Relaxed surfaces of RbTe2Ni12Zn7Cu3 (P4/mmm)

Miller indices refer to the conventional cell with roughly a = 3.9 Å, c = 23.2 Å. A slab's termination, or an adsorbate's site, needn't be the most stable one. Unless it was free, the lattice is the bulk crystal's, which may come from another functional.

A (001) slab with Cu3Ni12Te2Zn7 beyond the crystal's formula (Cu6Ni24RbTe4Zn14), relaxed in r2SCAN:
49
Lattice="3.8818 0 0 0 3.8818 0 0 0 57.3408" pbc="T T F"
Te 1.941 1.941 7.967
Ni 1.941 0 9.526
Ni 0 1.941 9.526
Zn 0 0 11.035
Cu 1.941 1.941 11.078
Ni 1.941 0 12.568
Ni 0 1.941 12.568
Zn 0 0 14.096
Zn 1.941 1.941 14.074
Ni 1.941 0 15.597
Ni 0 1.941 15.597
Cu 0 0 17.109
Zn 1.941 1.941 17.109
Ni 1.941 0 18.62
Ni 0 1.941 18.62
Zn 0 0 20.123
Zn 1.941 1.941 20.147
Ni 1.941 0 21.655
Ni 0 1.941 21.655
Cu 1.941 1.941 23.135
Zn 0 0 23.186
Ni 1.941 0 24.69
Ni 0 1.941 24.69
Te 1.941 1.941 26.248
Rb 0 0 28.67
Te 1.941 1.941 31.093
Ni 1.941 0 32.651
Ni 0 1.941 32.651
Zn 0 0 34.155
Cu 1.941 1.941 34.206
Ni 1.941 0 35.685
Ni 0 1.941 35.685
Zn 0 0 37.218
Zn 1.941 1.941 37.194
Ni 1.941 0 38.721
Ni 0 1.941 38.721
Cu 0 0 40.232
Zn 1.941 1.941 40.231
Ni 1.941 0 41.744
Ni 0 1.941 41.744
Zn 0 0 43.245
Zn 1.941 1.941 43.267
Ni 1.941 0 44.773
Ni 0 1.941 44.773
Zn 0 0 46.305
Cu 1.941 1.941 46.262
Ni 1.941 0 47.815
Ni 0 1.941 47.815
Te 1.941 1.941 49.374
